Relaxed structures: R-3m BaNiF6(10-10) on Ia-3 In2O3(100)

2 cells of BaNiF6(10-10) on 1 of In2O3(100), with [1-213] along [001]; the film is strained by +3.8% and −1.0% in the plane and −0.4% along its normal. The learned potential PET-MAD placed the film on the substrate, for up to three pairs of terminations. DFT then relaxed up to 6 Å on each side of the interface, with the rest of the substrate held and the rest of the film rigid, and the same atoms of each slab alone.

The interface (18 Ba, 108 F, 64 In, 18 Ni and 96 O atoms), relaxed in r2SCAN+rVV10:
304
Lattice="10.1503 0 0 0 10.1503 0 0 0 56" pbc="T T F"
O 9.063 6.175 7.411
In 9.81 7.582 8.62
In 8.007 5.124 8.829
In 4.911 7.549 8.938
O 1.586 8.314 9.063
In 2.464 0.05 9.152
O 6.762 7.004 9.172
O 3.758 1.6 9.516
O 9.254 3.575 9.626
O 6.848 0.972 9.71
O 3.711 6.112 9.717
O 8.887 9.05 9.708
O 6.502 4.15 9.9
O 4.014 9.008 10.018
O 1.096 1.173 10.161
O 9.12 6.37 10.29
In 7.719 2.528 10.737
In 5.231 0.528 10.852
In 2.558 7.486 10.965
In 7.685 7.775 11.014
In 2.567 2.405 11.082
In 5.186 5.231 11.05
In 10.078 9.917 11.136
In 10.044 4.728 11.162
O 6.163 8.992 11.933
O 9.011 1.278 12.025
O 3.969 3.799 11.954
O 1.167 6.225 11.973
O 1.588 8.976 12.217
O 3.58 1.018 12.333
O 1.238 3.496 12.325
O 6.661 6.248 12.27
O 6.303 1.668 12.393
O 8.538 3.937 12.396
O 3.912 6.586 12.418
O 8.939 8.676 12.55
In 7.537 0.091 13.196
In 2.576 5.068 13.204
In 0.34 7.61 13.534
In 5.429 7.638 13.502
In 4.767 2.494 13.553
In 9.784 2.545 13.551
In 7.593 5.089 13.869
In 2.547 10.12 13.858
O 1.201 1.568 14.632
O 6.276 3.507 14.632
O 8.949 6.643 14.632
O 3.874 8.582 14.632
O 8.582 1.111 14.722
O 3.507 3.964 14.722
O 1.568 6.186 14.722
O 6.643 9.04 14.722
O 3.964 1.201 15.089
O 9.04 3.874 15.089
O 6.186 6.276 15.089
O 1.111 8.949 15.089
In 0 0.34 16.058
In 2.538 2.538 16.058
In 7.613 2.538 16.058
In 5.075 4.735 16.058
In 0 5.415 16.058
In 2.538 7.613 16.058
In 7.613 7.613 16.058
In 5.075 9.81 16.058
O 6.186 1.201 17.028
O 1.111 3.874 17.028
O 3.964 6.276 17.028
O 9.04 8.949 17.028
O 1.568 1.111 17.395
O 6.643 3.964 17.395
O 8.582 6.186 17.395
O 3.507 9.04 17.395
O 8.949 1.568 17.485
O 3.874 3.507 17.485
O 1.201 6.643 17.485
O 6.276 8.582 17.485
In 7.613 0 18.256
In 2.538 5.075 18.256
In 0.34 2.538 18.596
In 5.415 2.538 18.596
In 4.735 7.613 18.596
In 9.81 7.613 18.596
In 2.538 0 18.936
In 7.613 5.075 18.936
O 3.874 1.568 19.707
O 8.949 3.507 19.707
O 6.276 6.643 19.707
O 1.201 8.582 19.707
O 6.643 1.111 19.797
O 1.568 3.964 19.797
O 3.507 6.186 19.797
O 8.582 9.04 19.797
O 1.111 1.201 20.164
O 6.186 3.874 20.164
O 9.04 6.276 20.164
O 3.964 8.949 20.164
In 5.075 0.34 21.134
In 2.538 2.538 21.134
In 7.613 2.538 21.134
In 0 4.735 21.134
In 5.075 5.415 21.134
In 2.538 7.613 21.134
In 7.613 7.613 21.134
In 0 9.81 21.134
O 9.04 1.201 22.103
O 3.964 3.874 22.103
O 1.111 6.276 22.103
O 6.186 8.949 22.103
O 3.507 1.111 22.47
O 8.582 3.964 22.47
O 6.643 6.186 22.47
O 1.568 9.04 22.47
O 6.276 1.568 22.56
O 1.201 3.507 22.56
O 3.874 6.643 22.56
O 8.949 8.582 22.56
In 2.555 5.065 23.306
In 7.606 0.024 23.357
In 4.744 2.522 23.709
In 9.818 2.527 23.655
In 0.338 7.617 23.681
In 5.397 7.633 23.667
In 7.585 5.089 24.025
In 2.58 10.094 24.022
O 1.202 1.506 24.705
O 6.267 3.546 24.816
O 3.505 3.943 24.831
O 1.577 6.191 24.777
O 3.858 8.509 24.822
O 6.574 9.079 24.836
O 8.607 1.159 24.888
O 8.919 6.653 24.93
O 9.04 3.921 25.194
O 1.116 8.921 25.199
O 3.994 1.145 25.266
O 6.191 6.329 25.267
In 2.483 2.459 26.126
In 0.108 5.374 26.097
In 0.036 0.288 26.198
In 7.695 2.614 26.224
In 5.015 4.849 26.225
In 7.567 7.761 26.183
In 2.494 7.585 26.295
In 4.989 9.67 26.354
O 6.324 1.102 27.03
O 1.021 3.738 27.059
O 8.971 9.014 27.075
O 3.779 6.162 27.295
O 1.565 0.997 27.518
O 3.737 3.487 27.479
O 1.093 6.534 27.468
O 3.323 9.088 27.544
O 6.644 4.009 27.576
O 6.329 8.582 27.709
O 8.944 1.645 27.772
In 5.33 2.501 28.156
In 7.686 10.096 28.319
In 2.335 5.003 28.374
In 0.504 2.354 28.741
F 9.268 5.756 29.006
F 4.203 0.916 29.126
F 10.105 8.197 29.492
F 6.569 1.664 29.771
O 1.665 3.626 29.774
F 1.564 6.383 30.031
F 4.706 3.235 30.145
Ba 2.504 9.08 30.072
Ni 9.979 6.689 30.392
F 8.249 10.008 30.388
F 0.577 0.703 30.507
Ba 7.39 4.443 30.451
F 9.076 2.438 30.594
Ni 4.866 1.519 30.719
F 8.282 7.049 30.837
F 3.722 5.44 30.915
F 5.16 9.974 31.097
F 3.149 1.429 31.303
F 9.853 5.159 31.302
Ni 9.287 0.929 31.61
F 5.991 6.164 31.728
F 4.177 7.783 31.69
F 0.488 7.527 31.813
F 5.591 2.197 32.164
Ba 1.92 3.683 32.324
Ni 4.336 6.176 32.402
F 7.825 1.195 32.559
Ba 6.879 8.64 32.562
F 9.524 9.614 32.579
F 0.099 1.87 32.814
F 7.732 4.418 33.106
F 4.519 4.538 33.087
F 2.677 6.235 33.059
F 2.6 9.555 33.117
F 5.021 0.006 33.83
F 8.435 6.831 33.783
F 3.31 1.796 33.879
F 10.134 5.049 33.879
F 5.019 6.93 33.866
Ni 3.397 0.147 34.527
Ni 8.493 5.209 34.528
Ba 0.903 7.746 34.504
Ba 5.936 2.692 34.638
F 1.787 0.295 35.237
F 1.798 3.627 35.182
F 6.862 5.371 35.237
F 6.873 8.702 35.182
F 8.545 3.595 35.255
F 3.47 8.67 35.255
F 7.566 0.914 35.886
F 4.182 4.214 35.902
F 2.491 5.989 35.886
F 9.257 9.289 35.902
F 4.168 0.876 35.956
F 9.244 5.951 35.956
Ba 0.02 1.827 36.611
Ni 2.56 4.368 36.611
Ba 5.095 6.902 36.611
Ni 7.635 9.444 36.611
F 2.624 2.749 37.34
F 6.027 2.781 37.267
F 0.941 4.525 37.321
F 7.699 7.824 37.34
F 0.952 7.856 37.267
F 6.016 9.6 37.321
F 8.398 0.03 38.04
F 1.645 0.068 37.971
F 8.411 3.368 37.986
F 3.323 5.105 38.04
F 6.72 5.144 37.971
F 3.336 8.443 37.986
Ba 4.249 0.981 38.696
Ni 6.789 3.522 38.695
Ba 9.324 6.056 38.696
Ni 1.714 8.598 38.695
F 0.106 1.935 39.351
F 6.853 1.903 39.425
F 5.17 3.679 39.406
F 1.778 6.978 39.425
F 5.181 7.01 39.351
F 0.095 8.754 39.406
F 2.49 2.522 40.071
F 0.799 4.298 40.055
F 7.552 4.259 40.125
F 7.565 7.598 40.071
F 2.477 9.335 40.125
F 5.874 9.373 40.055
Ba 8.478 0.136 40.78
Ni 0.868 2.677 40.78
Ba 3.403 5.211 40.78
Ni 5.944 7.752 40.78
F 4.335 1.089 41.436
F 9.411 6.165 41.436
F 0.932 1.057 41.509
F 9.399 2.833 41.49
F 6.007 6.132 41.509
F 4.324 7.908 41.49
F 5.029 3.452 42.139
F 10.104 8.527 42.139
F 6.719 1.677 42.155
F 1.631 3.413 42.209
F 1.644 6.752 42.155
F 6.706 8.489 42.209
Ni 5.099 1.831 42.864
Ba 7.646 4.382 42.864
Ni 0.024 6.906 42.864
Ba 2.571 9.457 42.864
F 8.513 0.107 43.621
F 5.183 0.209 43.598
F 3.475 1.967 43.581
F 3.437 5.182 43.621
F 0.108 5.284 43.598
F 8.55 7.042 43.581
F 9.16 2.517 44.217
F 4.085 7.592 44.217
F 0.76 0.766 44.298
F 5.874 2.601 44.274
F 5.835 5.841 44.298
F 0.799 7.677 44.274
Ni 9.289 0.934 45.013
Ba 1.631 3.441 44.972
Ni 4.214 6.009 45.013
Ba 6.707 8.516 44.972
F 7.901 4.556 45.635
F 2.826 9.631 45.635
F 7.679 1.071 45.76
F 4.314 4.427 45.829
F 2.604 6.146 45.76
F 9.389 9.502 45.829
F 10.046 1.749 46.377
F 3.406 1.895 46.411
F 4.97 6.824 46.377
F 8.481 6.97 46.411
F 5.203 0.099 46.474
F 0.128 5.175 46.474
Ba 6.094 2.822 46.924
Ba 1.019 7.897 46.924
Ni 3.522 0.24 47.126
Ni 8.598 5.315 47.126
F 1.882 0.341 47.757
F 8.666 3.702 47.828
F 6.957 5.417 47.757
F 3.591 8.777 47.828
F 4.239 1.009 48.539
F 9.314 6.084 48.539

The strained slab of R-3m BaNiF6(10-10) alone (18 Ba, 108 F and 18 Ni atoms), relaxed in r2SCAN+rVV10:
144
Lattice="10.1503 0 0 0 10.1503 0 0 0 33.6" pbc="T T F"
F 4.247 0.908 7.032
F 9.32 5.982 7.033
F 4.911 3.316 7.681
F 9.984 8.391 7.682
F 6.613 1.608 7.801
F 1.536 6.682 7.802
Ni 4.97 1.719 8.421
Ni 10.043 6.794 8.421
Ba 7.476 4.218 8.571
Ba 2.401 9.294 8.572
F 3.285 1.86 9.067
F 8.359 6.935 9.068
F 5.065 0.08 9.176
F 8.603 0.179 9.157
F 10.14 5.155 9.177
F 3.529 5.253 9.156
F 9.237 2.592 9.666
F 4.162 7.666 9.666
F 0.812 0.877 9.763
F 5.888 5.952 9.764
F 5.671 2.52 9.885
F 0.594 7.595 9.886
Ni 9.348 1.02 10.502
Ba 1.769 3.581 10.525
Ni 4.273 6.094 10.501
Ba 6.844 8.656 10.526
F 7.729 1.183 11.213
F 7.698 4.432 11.221
F 2.654 6.257 11.212
F 2.623 9.508 11.221
F 4.399 4.527 11.322
F 9.474 9.603 11.323
F 3.303 1.745 11.914
F 10.119 1.869 11.88
F 10.087 5.058 11.94
F 8.378 6.821 11.914
F 5.042 6.944 11.88
F 5.012 10.133 11.94
Ni 3.387 0.123 12.637
Ba 5.918 2.649 12.613
Ni 8.462 5.198 12.637
Ba 0.842 7.724 12.613
F 1.768 0.28 13.341
F 1.779 3.611 13.287
F 6.843 5.355 13.341
F 6.855 8.687 13.287
F 8.527 3.579 13.36
F 3.451 8.654 13.36
F 7.548 0.899 13.991
F 4.163 4.198 14.007
F 2.473 5.974 13.991
F 9.238 9.274 14.007
F 4.15 0.86 14.061
F 9.225 5.936 14.061
Ba 0.001 1.812 14.716
Ni 2.542 4.353 14.716
Ba 5.077 6.887 14.716
Ni 7.617 9.428 14.716
F 2.606 2.733 15.445
F 6.009 2.766 15.372
F 0.922 4.509 15.426
F 0.933 7.841 15.372
F 7.681 7.809 15.445
F 5.998 9.584 15.426
F 8.379 0.015 16.145
F 1.627 0.053 16.075
F 8.392 3.353 16.091
F 3.304 5.09 16.145
F 6.702 5.128 16.075
F 3.317 8.428 16.091
Ba 4.231 0.966 16.8
Ni 6.771 3.507 16.8
Ba 9.306 6.041 16.8
Ni 1.696 8.582 16.8
F 0.088 1.92 17.456
F 6.835 1.887 17.529
F 5.152 3.663 17.51
F 1.76 6.963 17.529
F 5.163 6.995 17.456
F 0.077 8.738 17.51
F 2.471 2.507 18.176
F 7.534 4.244 18.23
F 0.781 4.282 18.16
F 7.547 7.582 18.176
F 2.458 9.319 18.23
F 5.856 9.357 18.16
Ba 8.46 0.12 18.885
Ni 0.85 2.661 18.885
Ba 3.385 5.195 18.885
Ni 5.925 7.736 18.885
F 4.317 1.074 19.541
F 9.392 6.149 19.541
F 0.914 1.042 19.614
F 9.381 2.817 19.595
F 5.989 6.117 19.614
F 4.306 7.893 19.595
F 5.01 3.436 20.244
F 10.085 8.511 20.244
F 6.701 1.661 20.26
F 1.613 3.398 20.314
F 1.626 6.736 20.26
F 6.688 8.473 20.314
Ni 5.081 1.815 20.968
Ba 7.627 4.367 20.969
Ni 0.006 6.89 20.968
Ba 2.552 9.442 20.969
F 8.494 0.091 21.726
F 5.165 0.193 21.703
F 3.457 1.951 21.686
F 3.419 5.166 21.726
F 0.09 5.268 21.703
F 8.532 7.026 21.686
F 9.142 2.501 22.322
F 4.067 7.576 22.322
F 0.741 0.751 22.403
F 5.856 2.586 22.379
F 5.816 5.826 22.403
F 0.781 7.661 22.379
Ni 9.271 0.918 23.118
Ba 1.613 3.425 23.077
Ni 4.196 5.994 23.118
Ba 6.688 8.5 23.077
F 7.883 4.54 23.74
F 2.808 9.615 23.74
F 7.66 1.055 23.865
F 4.295 4.411 23.934
F 2.585 6.131 23.865
F 9.37 9.487 23.934
F 10.027 1.734 24.482
F 3.388 1.879 24.516
F 4.952 6.809 24.482
F 8.463 6.954 24.516
F 5.185 0.084 24.579
F 0.11 5.159 24.579
Ba 6.076 2.807 25.029
Ba 1.001 7.882 25.029
Ni 3.504 0.225 25.231
Ni 8.579 5.3 25.231
F 1.864 0.326 25.862
F 8.647 3.686 25.933
F 6.939 5.401 25.862
F 3.572 8.761 25.933
F 4.22 0.994 26.644
F 9.296 6.069 26.644

The interface (18 Ba, 108 F, 64 In, 18 Ni and 96 O atoms), relaxed in r2SCAN+rVV10:
304
Lattice="10.1503 0 0 0 10.1503 0 0 0 56" pbc="T T F"
O 6.409 3.886 6.727
O 8.836 6.259 6.726
In 5.575 2.577 7.935
In 9.663 7.572 7.936
In 7.619 5.078 7.958
In 2.544 0 8.487
O 3.721 1.761 8.629
O 1.368 8.387 8.626
O 6.556 1.081 8.993
O 8.963 3.626 8.969
O 6.267 6.527 8.966
O 8.681 9.07 8.99
O 1.162 1.143 9.473
O 3.92 9.009 9.479
O 6.185 3.774 9.577
O 9.039 6.376 9.573
In 7.704 2.471 10.238
In 7.526 7.684 10.236
In 5.189 0.315 10.34
In 10.041 9.839 10.34
In 2.545 2.448 10.39
In 9.93 4.764 10.422
In 5.3 5.39 10.418
In 2.536 7.704 10.391
O 9.044 1.218 11.34
O 3.901 3.886 11.254
O 1.177 6.267 11.256
O 6.186 8.935 11.34
O 3.561 1.08 11.646
O 1.169 3.529 11.593
O 3.909 6.622 11.594
O 1.516 9.072 11.646
O 6.309 1.545 11.797
O 8.54 3.906 11.773
O 6.691 6.246 11.771
O 8.921 8.608 11.797
In 2.538 5.075 12.502
In 7.613 0.001 12.556
In 4.769 2.532 12.859
In 9.796 2.534 12.877
In 0.306 7.62 12.861
In 5.43 7.617 12.876
In 2.538 0 13.22
In 7.613 5.076 13.249
O 1.201 1.568 13.978
O 6.276 3.507 13.978
O 8.949 6.643 13.978
O 3.874 8.582 13.978
O 8.582 1.111 14.068
O 3.507 3.964 14.068
O 1.568 6.186 14.068
O 6.643 9.04 14.068
O 3.964 1.201 14.435
O 9.04 3.874 14.435
O 6.186 6.276 14.435
O 1.111 8.949 14.435
In 0 0.34 15.405
In 2.538 2.538 15.405
In 7.613 2.538 15.405
In 5.075 4.735 15.405
In 0 5.415 15.405
In 2.538 7.613 15.405
In 7.613 7.613 15.405
In 5.075 9.81 15.405
O 6.186 1.201 16.374
O 1.111 3.874 16.374
O 3.964 6.276 16.374
O 9.04 8.949 16.374
O 1.568 1.111 16.741
O 6.643 3.964 16.741
O 8.582 6.186 16.741
O 3.507 9.04 16.741
O 8.949 1.568 16.831
O 3.874 3.507 16.831
O 1.201 6.643 16.831
O 6.276 8.582 16.831
In 7.613 0 17.602
In 2.538 5.075 17.602
In 0.34 2.538 17.942
In 5.415 2.538 17.942
In 4.735 7.613 17.942
In 9.81 7.613 17.942
In 2.538 0 18.282
In 7.613 5.075 18.282
O 6.643 1.111 19.143
O 3.874 1.568 19.053
O 8.949 3.507 19.053
O 1.568 3.964 19.143
O 3.507 6.186 19.143
O 6.276 6.643 19.053
O 1.201 8.582 19.053
O 8.582 9.04 19.143
O 1.111 1.201 19.51
O 6.186 3.874 19.51
O 9.04 6.276 19.51
O 3.964 8.949 19.51
In 5.075 0.34 20.48
In 2.538 2.538 20.48
In 7.613 2.538 20.48
In 0 4.735 20.48
In 5.075 5.415 20.48
In 2.538 7.613 20.48
In 7.613 7.613 20.48
In 0 9.81 20.48
O 9.04 1.201 21.449
O 3.964 3.874 21.449
O 1.111 6.276 21.449
O 6.186 8.949 21.449
O 3.507 1.111 21.816
O 8.582 3.964 21.816
O 6.643 6.186 21.816
O 1.568 9.04 21.816
O 6.276 1.568 21.907
O 1.201 3.507 21.907
O 3.874 6.643 21.907
O 8.949 8.582 21.907
In 2.536 5.077 22.639
In 7.606 10.141 22.672
In 4.73 2.528 23.025
In 9.841 2.518 23.015
In 0.346 7.626 23.03
In 5.37 7.63 23.036
In 7.6 5.069 23.387
In 2.548 10.147 23.359
O 1.238 1.566 24.079
O 3.481 3.935 24.127
O 1.602 6.227 24.13
O 3.839 8.584 24.129
O 8.628 1.081 24.174
O 6.57 9.062 24.216
O 6.254 3.518 24.305
O 8.946 6.617 24.27
O 1.098 8.955 24.545
O 4.007 1.202 24.554
O 8.977 3.87 24.607
O 6.218 6.26 24.638
In 0.168 5.339 25.424
In 7.623 2.387 25.491
In 4.879 4.786 25.494
In 7.569 7.721 25.515
In 0.078 0.339 25.566
In 2.629 2.49 25.621
In 5.001 9.828 25.625
In 2.437 7.705 25.671
O 1.099 3.793 26.41
O 8.945 9.007 26.358
O 6.307 1.095 26.489
O 3.935 6.353 26.45
O 1.587 1.088 26.807
O 1.092 6.537 26.841
O 3.901 3.624 26.901
O 3.55 9.078 26.903
O 8.96 1.685 27.015
O 6.342 8.401 27.216
In 7.69 10.129 27.553
In 2.475 5.093 27.78
In 0.533 2.408 28.062
In 4.505 7.633 28.083
O 2.865 6.786 29
O 1.649 3.732 29.118
F 4.986 5.148 29.189
F 1.03 0.626 29.401
F 8.571 9.854 29.419
F 9.35 2.179 29.857
F 5.463 7.495 30.071
F 7.191 5.723 30.23
Ni 9.913 0.655 30.643
Ni 5.509 5.758 30.779
Ba 2.889 3.225 31.167
Ba 7.894 8.097 31.287
F 0.237 9.19 31.288
F 5.598 4.065 31.402
F 3.812 5.83 31.367
F 3.795 9.325 31.62
F 9.068 4.202 31.717
F 8.535 0.681 31.77
F 0.873 1.525 31.815
F 4.618 1.53 32.187
F 9.727 6.615 32.291
F 6.188 9.834 32.273
F 1.28 4.901 32.398
F 6.06 6.444 32.357
Ba 2.132 7.571 33
Ni 4.597 10.088 32.998
Ba 7.222 2.549 33.122
Ni 9.792 5.013 33.093
F 2.966 0.2 33.682
F 3.021 3.37 33.777
F 8.144 5.187 33.763
F 4.634 8.489 33.795
F 8.061 8.456 33.794
F 9.895 3.412 33.867
F 5.401 0.722 34.393
F 5.41 4.034 34.436
F 3.692 5.787 34.418
F 0.329 9.102 34.418
F 8.783 0.728 34.469
F 0.377 5.848 34.494
Ba 1.251 1.606 35.207
Ni 3.788 4.167 35.173
Ba 6.299 6.684 35.189
Ni 8.867 9.243 35.179
F 7.265 2.581 35.826
F 2.19 7.656 35.826
F 3.862 2.549 35.899
F 2.179 4.324 35.88
F 8.937 7.624 35.899
F 7.254 9.399 35.88
F 9.649 3.168 36.546
F 7.958 4.943 36.53
F 4.574 8.243 36.546
F 2.883 10.018 36.53
F 4.561 4.905 36.6
F 9.636 9.98 36.6
Ba 5.487 0.781 37.255
Ni 8.027 3.322 37.255
Ba 0.412 5.856 37.255
Ni 2.952 8.397 37.255
F 1.344 1.735 37.911
F 6.419 6.81 37.911
F 8.091 1.703 37.984
F 6.408 3.478 37.965
F 3.016 6.778 37.984
F 1.333 8.554 37.965
F 3.728 2.322 38.63
F 2.037 4.097 38.614
F 8.803 7.397 38.63
F 7.112 9.172 38.614
F 8.79 4.059 38.684
F 3.715 9.134 38.684
Ni 2.106 2.476 39.339
Ba 4.641 5.01 39.339
Ni 7.182 7.551 39.339
Ba 9.716 10.085 39.339
F 5.573 0.889 39.995
F 0.487 2.633 40.049
F 0.498 5.964 39.995
F 5.562 7.708 40.049
F 2.17 0.857 40.068
F 7.245 5.932 40.068
F 7.957 1.476 40.715
F 6.266 3.251 40.699
F 2.882 6.551 40.715
F 1.191 8.326 40.699
F 2.869 3.213 40.769
F 7.944 8.288 40.769
Ni 6.336 1.63 41.424
Ba 8.87 4.164 41.424
Ni 1.26 6.706 41.424
Ba 3.795 9.24 41.424
F 9.803 0.043 42.08
F 4.716 1.787 42.134
F 4.727 5.118 42.08
F 9.791 6.862 42.134
F 6.399 0.011 42.153
F 1.324 5.086 42.153
F 2.036 0.63 42.799
F 0.345 2.405 42.783
F 7.111 5.705 42.799
F 5.421 7.481 42.783
F 7.098 2.367 42.853
F 2.023 7.442 42.853
Ni 0.416 0.785 43.507
Ba 2.963 3.336 43.508
Ni 5.491 5.86 43.507
Ba 8.038 8.411 43.508
F 8.942 0.921 44.225
F 5.575 4.238 44.242
F 3.867 5.996 44.225
F 0.5 9.313 44.242
F 8.905 4.135 44.265
F 3.829 9.211 44.265
F 4.477 1.471 44.861
F 1.191 1.555 44.918
F 1.152 4.795 44.942
F 9.552 6.546 44.861
F 6.266 6.63 44.918
F 6.227 9.87 44.942
Ba 7.099 2.394 45.616
Ba 2.023 7.469 45.616
Ni 9.681 4.963 45.657
Ni 4.606 10.038 45.657
F 3.218 3.509 46.279
F 8.293 8.585 46.279
F 2.996 0.025 46.404
F 8.071 5.1 46.404
F 9.781 3.381 46.473
F 4.706 8.456 46.473
F 5.362 0.703 47.021
F 0.287 5.778 47.021
F 8.873 0.849 47.055
F 5.595 4.128 47.118
F 3.798 5.924 47.055
F 0.52 9.204 47.118
Ba 1.411 1.776 47.568
Ba 6.487 6.851 47.568
Ni 3.915 4.269 47.77
Ni 8.99 9.344 47.77
F 2.274 4.37 48.401
F 7.349 9.445 48.401
F 3.983 2.656 48.472
F 9.058 7.731 48.472
F 4.631 5.038 49.183
F 9.706 10.113 49.183
